Relaxed structures from a DFT study of the etch step (*Ge)GeBr3 → *GeBr + GeBr2(g) (GeBr2 leaving; once the site has reacted with 2 Br2) on Ge(100)-(2×1), with one Br on each dimer atom

They can include metastable forms, forms that only their symmetry keeps from distorting, and reference structures, such as a clean host or a free molecule. Many lattices were held, and may come from another functional. Learned potentials proposed many of the starting structures, and made any amorphous part.

A slab (12 Br, 56 Ge and 16 H atoms), relaxed in r2SCAN+rVV10 with the first 32 atoms held:
84
Lattice="11.3135 0 0 0 11.3135 0 0 0 25" pbc="T T F"
H 3.677 0.849 6.007
H 9.331 0.846 6
H 4.808 1.98 6.007
H 10.467 1.982 6
H 0.846 3.674 6
H 6.505 3.677 6.007
H 1.982 4.811 6
H 7.637 4.808 6.007
H 3.674 6.503 6
H 9.334 6.505 6.007
H 4.811 7.639 6
H 10.465 7.637 6.007
H 0.849 9.334 6.007
H 6.503 9.331 6
H 1.98 10.465 6.007
H 7.639 10.467 6
Ge 2.828 0 6.937
Ge 8.485 0 6.937
Ge 0 2.828 6.937
Ge 5.657 2.828 6.937
Ge 2.828 5.657 6.937
Ge 8.485 5.657 6.937
Ge 0 8.485 6.937
Ge 5.657 8.485 6.937
Ge 1.414 1.414 8.352
Ge 7.071 1.414 8.352
Ge 4.243 4.243 8.352
Ge 9.899 4.243 8.352
Ge 1.414 7.071 8.352
Ge 7.071 7.071 8.352
Ge 4.243 9.899 8.352
Ge 9.899 9.899 8.352
Ge 2.818 2.828 9.75
Ge 11.308 0.019 9.759
Ge 8.51 2.819 9.773
Ge 5.65 5.682 9.764
Ge 11.261 5.671 9.752
Ge 2.883 8.459 9.767
Ge 8.455 8.487 9.758
Ge 5.68 11.291 9.798
Ge 1.322 4.201 11.122
Ge 7.125 4.31 11.127
Ge 1.472 9.925 11.083
Ge 9.888 1.39 11.242
Ge 4.282 1.467 11.158
Ge 9.851 7.095 11.175
Ge 4.297 7.075 11.277
Ge 7.047 9.804 11.272
Ge 0.023 8.547 12.441
Ge 5.749 2.916 12.532
Ge 2.718 5.628 12.474
Ge 2.897 11.305 12.508
Ge 8.494 11.221 12.645
Ge 11.309 2.807 12.683
Ge 8.429 5.702 12.657
Ge 5.725 8.405 12.894
Ge 7.015 1.348 13.937
Ge 4.049 4.144 13.861
Ge 1.376 7.117 13.874
Ge 1.464 1.32 13.997
Ge 9.896 4.324 14.03
Ge 10.032 9.88 14.032
Ge 4.219 9.934 14.109
Ge 7.222 7.018 14.45
Ge 3.305 2.282 15.244
Ge 2.298 8.936 15.227
Ge 5.121 0.562 15.309
Ge 8.383 2.834 15.255
Ge 10.954 6.151 15.267
Ge 0.626 10.779 15.318
Br 4.085 5.946 15.441
Ge 9.295 8.02 15.404
Br 6.45 3.642 16.35
Br 9.533 1.768 16.919
Ge 6.535 6.43 16.927
Br 6.192 8.745 17.114
Br 0.552 5.386 17.236
Br 3.037 3.003 17.406
Br 2.661 8.331 17.422
Br 0.937 0.092 17.542
Br 9.663 9.053 17.455
Br 5.608 0.464 17.572
Br 8.588 5.823 17.897
Br 5.169 5.786 18.736

A slab (12 Br, 56 Ge and 16 H atoms), relaxed in r2SCAN+rVV10 with the first 32 atoms held:
84
Lattice="11.3135 0 0 0 11.3135 0 0 0 27.5" pbc="T T F"
H 3.677 0.849 6.007
H 9.331 0.846 6
H 4.808 1.98 6.007
H 10.467 1.982 6
H 0.846 3.674 6
H 6.505 3.677 6.007
H 1.982 4.811 6
H 7.637 4.808 6.007
H 3.674 6.503 6
H 9.334 6.505 6.007
H 4.811 7.639 6
H 10.465 7.637 6.007
H 0.849 9.334 6.007
H 6.503 9.331 6
H 1.98 10.465 6.007
H 7.639 10.467 6
Ge 2.828 0 6.937
Ge 8.485 0 6.937
Ge 0 2.828 6.937
Ge 5.657 2.828 6.937
Ge 2.828 5.657 6.937
Ge 8.485 5.657 6.937
Ge 0 8.485 6.937
Ge 5.657 8.485 6.937
Ge 1.414 1.414 8.352
Ge 7.071 1.414 8.352
Ge 4.243 4.243 8.352
Ge 9.899 4.243 8.352
Ge 1.414 7.071 8.352
Ge 7.071 7.071 8.352
Ge 4.243 9.899 8.352
Ge 9.899 9.899 8.352
Ge 11.26 5.673 9.749
Ge 11.309 0.019 9.755
Ge 2.818 2.828 9.75
Ge 8.508 2.82 9.773
Ge 5.65 5.682 9.764
Ge 2.884 8.458 9.767
Ge 8.456 8.487 9.759
Ge 5.678 11.292 9.798
Ge 1.314 4.199 11.119
Ge 7.123 4.309 11.127
Ge 1.472 9.926 11.078
Ge 9.889 1.391 11.237
Ge 4.284 1.469 11.158
Ge 9.855 7.1 11.175
Ge 4.295 7.071 11.278
Ge 7.045 9.801 11.268
Ge 0.024 8.554 12.44
Ge 5.748 2.918 12.534
Ge 2.71 5.628 12.467
Ge 2.896 11.306 12.503
Ge 8.493 11.221 12.635
Ge 11.308 2.803 12.683
Ge 8.43 5.7 12.654
Ge 5.723 8.404 12.892
Ge 7.018 1.346 13.932
Ge 4.041 4.144 13.854
Ge 1.377 7.121 13.871
Ge 1.466 1.321 13.994
Ge 9.897 4.324 14.03
Ge 10.031 9.886 14.029
Ge 4.218 9.937 14.102
Ge 7.228 7.02 14.447
Ge 3.308 2.282 15.243
Ge 2.3 8.94 15.223
Ge 5.125 0.56 15.303
Ge 8.384 2.83 15.252
Ge 10.958 6.152 15.266
Ge 0.626 10.783 15.315
Br 4.092 5.956 15.425
Ge 9.3 8.022 15.401
Br 6.447 3.641 16.338
Br 9.532 1.767 16.92
Ge 6.554 6.423 16.915
Br 6.219 8.74 17.12
Br 0.574 5.399 17.229
Br 3.045 3.005 17.405
Br 2.685 8.347 17.417
Br 0.944 0.1 17.537
Br 9.684 9.041 17.458
Br 5.614 0.461 17.566
Br 8.602 5.803 17.886
Br 5.182 5.779 18.719

A slab (12 Br, 56 Ge and 16 H atoms), relaxed in r2SCAN+rVV10 with the first 32 atoms held:
84
Lattice="11.3135 0 0 0 11.3135 0 0 0 27.5" pbc="T T F"
H 3.677 0.849 6.007
H 9.331 0.846 6
H 4.808 1.98 6.007
H 10.467 1.982 6
H 0.846 3.674 6
H 6.505 3.677 6.007
H 1.982 4.811 6
H 7.637 4.808 6.007
H 3.674 6.503 6
H 9.334 6.505 6.007
H 4.811 7.639 6
H 10.465 7.637 6.007
H 0.849 9.334 6.007
H 6.503 9.331 6
H 1.98 10.465 6.007
H 7.639 10.467 6
Ge 2.828 0 6.937
Ge 8.485 0 6.937
Ge 0 2.828 6.937
Ge 5.657 2.828 6.937
Ge 2.828 5.657 6.937
Ge 8.485 5.657 6.937
Ge 0 8.485 6.937
Ge 5.657 8.485 6.937
Ge 1.414 1.414 8.352
Ge 7.071 1.414 8.352
Ge 4.243 4.243 8.352
Ge 9.899 4.243 8.352
Ge 1.414 7.071 8.352
Ge 7.071 7.071 8.352
Ge 4.243 9.899 8.352
Ge 9.899 9.899 8.352
Ge 11.301 0.011 9.771
Ge 2.811 2.837 9.758
Ge 8.518 2.807 9.77
Ge 5.65 5.669 9.757
Ge 11.274 5.662 9.773
Ge 2.861 8.469 9.761
Ge 8.478 8.489 9.764
Ge 5.678 11.305 9.755
Ge 4.25 1.411 11.12
Ge 7.112 4.274 11.11
Ge 1.439 9.901 11.112
Ge 1.346 4.209 11.183
Ge 4.286 7.088 11.238
Ge 9.831 7.058 11.198
Ge 7.104 9.916 11.211
Ge 9.901 1.4 11.268
Ge 2.845 0.003 12.517
Ge 5.753 2.805 12.459
Ge 2.778 5.633 12.54
Ge 0.025 8.477 12.484
Ge 11.291 2.82 12.731
Ge 8.307 5.736 12.655
Ge 5.678 8.58 12.684
Ge 8.515 11.268 12.734
Ge 4.175 4.085 13.78
Ge 6.997 1.402 14.046
Ge 9.8 4.349 14
Ge 1.401 7.064 13.955
Ge 1.476 1.344 14.06
Ge 10.087 9.866 14.081
Ge 4.22 9.975 14.079
Ge 7.14 7.419 14.309
Br 5.197 5.736 15.177
Ge 2.398 8.853 15.246
Ge 3.336 2.358 15.281
Ge 10.904 6.09 15.295
Ge 5.084 0.57 15.366
Ge 8.404 2.871 15.38
Ge 9.296 7.982 15.41
Ge 0.734 10.713 15.364
Br 6.097 8.547 16.288
Br 9.87 1.555 16.577
Br 7.028 3.585 17.149
Br 2.986 3.287 17.35
Br 2.761 7.998 17.351
Br 11.197 5.358 17.458
Br 5.458 0.264 17.62
Br 9.436 8.836 17.566
Br 1.028 11.174 17.636
Ge 7.651 6.066 18.561
Br 5.413 5.98 19.382
Br 8.799 5.116 20.395

A slab (10 Br, 55 Ge and 16 H atoms), relaxed in r2SCAN+rVV10 with the first 32 atoms held:
81
Lattice="11.3135 0 0 0 11.3135 0 0 0 27.5" pbc="T T F"
H 3.677 0.849 6.007
H 9.331 0.846 6
H 4.808 1.98 6.007
H 10.467 1.982 6
H 0.846 3.674 6
H 6.505 3.677 6.007
H 1.982 4.811 6
H 7.637 4.808 6.007
H 3.674 6.503 6
H 9.334 6.505 6.007
H 4.811 7.639 6
H 10.465 7.637 6.007
H 0.849 9.334 6.007
H 6.503 9.331 6
H 1.98 10.465 6.007
H 7.639 10.467 6
Ge 2.828 0 6.937
Ge 8.485 0 6.937
Ge 0 2.828 6.937
Ge 5.657 2.828 6.937
Ge 2.828 5.657 6.937
Ge 8.485 5.657 6.937
Ge 0 8.485 6.937
Ge 5.657 8.485 6.937
Ge 1.414 1.414 8.352
Ge 7.071 1.414 8.352
Ge 4.243 4.243 8.352
Ge 9.899 4.243 8.352
Ge 1.414 7.071 8.352
Ge 7.071 7.071 8.352
Ge 4.243 9.899 8.352
Ge 9.899 9.899 8.352
Ge 8.482 8.494 9.746
Ge 5.648 0.044 9.769
Ge 11.308 0.009 9.769
Ge 2.817 2.839 9.774
Ge 8.514 2.793 9.769
Ge 0.011 5.634 9.761
Ge 5.638 5.666 9.751
Ge 2.84 8.458 9.767
Ge 7.038 4.203 11.092
Ge 9.911 7.073 11.12
Ge 1.413 9.884 11.129
Ge 4.258 1.49 11.203
Ge 1.382 4.205 11.24
Ge 4.219 7.024 11.236
Ge 7.104 9.954 11.152
Ge 9.93 1.41 11.266
Ge 8.484 5.586 12.431
Ge 2.824 0.004 12.501
Ge 0.014 8.458 12.539
Ge 5.668 8.551 12.518
Ge 5.615 2.993 12.654
Ge 2.749 5.623 12.699
Ge 8.515 11.294 12.683
Ge 0.01 2.808 12.78
Ge 7.232 7.181 13.756
Ge 7.014 1.451 13.941
Ge 4.236 9.913 13.94
Ge 1.475 1.278 14.133
Ge 9.814 4.333 14.051
Ge 1.348 7.067 14.11
Ge 9.988 9.85 14.066
Ge 3.96 4.181 14.314
Ge 5.264 0.385 15.248
Br 5.578 6.192 15.164
Ge 2.449 8.921 15.249
Ge 8.975 7.981 15.271
Ge 3.416 2.035 15.442
Ge 8.348 2.89 15.382
Ge 10.721 6.198 15.35
Ge 0.614 10.618 15.37
Br 2.779 5.232 16.295
Br 9.894 1.683 16.602
Br 7.017 3.751 17.073
Br 8.097 8.249 17.379
Br 3.281 8.585 17.375
Br 6.06 11.239 17.357
Br 10.898 5.642 17.582
Br 0.166 10.401 17.649
Br 2.827 1.98 17.672

A slab (10 Br, 55 Ge and 16 H atoms), relaxed in r2SCAN+rVV10 with the first 32 atoms held:
81
Lattice="11.3135 0 0 0 11.3135 0 0 0 27.5" pbc="T T F"
H 3.677 0.848 6.007
H 9.331 0.846 6
H 4.808 1.98 6.007
H 10.467 1.982 6
H 0.846 3.674 6
H 6.505 3.677 6.007
H 1.982 4.811 6
H 7.637 4.808 6.007
H 3.674 6.503 6
H 9.334 6.505 6.007
H 4.811 7.639 6
H 10.465 7.637 6.007
H 0.848 9.334 6.007
H 6.503 9.331 6
H 1.98 10.465 6.007
H 7.639 10.467 6
Ge 2.828 0 6.937
Ge 8.485 0 6.937
Ge 0 2.828 6.937
Ge 5.657 2.828 6.937
Ge 2.828 5.657 6.937
Ge 8.485 5.657 6.937
Ge 0 8.485 6.937
Ge 5.657 8.485 6.937
Ge 1.414 1.414 8.352
Ge 7.071 1.414 8.352
Ge 4.243 4.243 8.352
Ge 9.899 4.243 8.352
Ge 1.414 7.071 8.352
Ge 7.071 7.071 8.352
Ge 4.243 9.899 8.352
Ge 9.899 9.899 8.352
Ge 2.819 2.832 9.746
Ge 11.304 0.006 9.771
Ge 8.52 2.802 9.771
Ge 5.649 5.675 9.753
Ge 11.269 5.666 9.771
Ge 2.857 8.472 9.767
Ge 8.475 8.496 9.776
Ge 5.681 11.301 9.76
Ge 4.244 1.405 11.117
Ge 7.113 4.28 11.098
Ge 1.432 9.9 11.128
Ge 1.357 4.209 11.154
Ge 4.29 7.092 11.239
Ge 9.823 7.055 11.207
Ge 7.111 9.933 11.241
Ge 9.904 1.386 11.268
Ge 5.729 2.829 12.433
Ge 2.76 5.644 12.521
Ge -0.001 8.489 12.5
Ge 2.858 11.303 12.535
Ge 0.016 2.801 12.689
Ge 8.321 5.702 12.664
Ge 5.693 8.564 12.7
Ge 8.508 11.304 12.783
Ge 4.132 4.081 13.76
Ge 1.398 7.076 13.944
Ge 9.859 4.3 13.956
Ge 1.466 1.326 14.066
Ge 6.983 1.499 14.053
Ge 10.043 9.843 14.13
Ge 4.245 9.967 14.104
Ge 7.134 7.366 14.328
Br 5.133 5.722 15.171
Ge 2.395 8.864 15.247
Ge 5.118 0.588 15.349
Ge 3.335 2.336 15.272
Ge 10.927 6.052 15.258
Ge 8.417 2.966 15.397
Ge 9.285 7.909 15.444
Ge 0.701 10.7 15.368
Br 6.078 8.516 16.309
Br 9.625 1.41 16.604
Br 7.564 4.29 17.099
Br 3.065 3.211 17.381
Br 0.077 5.26 17.369
Br 2.73 8.037 17.375
Br 5.669 0.404 17.582
Br 0.919 11.15 17.647
Br 9.344 8.501 17.674
